Relaxed crystal structures

SmSc(BO3)2 (R-3), relaxed in HSE06:
{"group": "R-3", "cell": {"a": 4.905, "c": 16.263}, "sites": [["Sm", "3a", 0, 0, 0], ["Sc", "3b", 0, 0, 0.5], ["B", "6c", 0, 0, 0.2432], ["O", "18f", 0.0285, 0.2932, 0.2449]]}

TmSc(BO3)2 (R-3), relaxed in HSE06:
{"group": "R-3", "cell": {"a": 4.831, "c": 15.828}, "sites": [["Tm", "3a", 0, 0, 0], ["Sc", "3b", 0, 0, 0.5], ["B", "6c", 0, 0, 0.2461], ["O", "18f", 0.014, 0.2912, 0.2473]]}
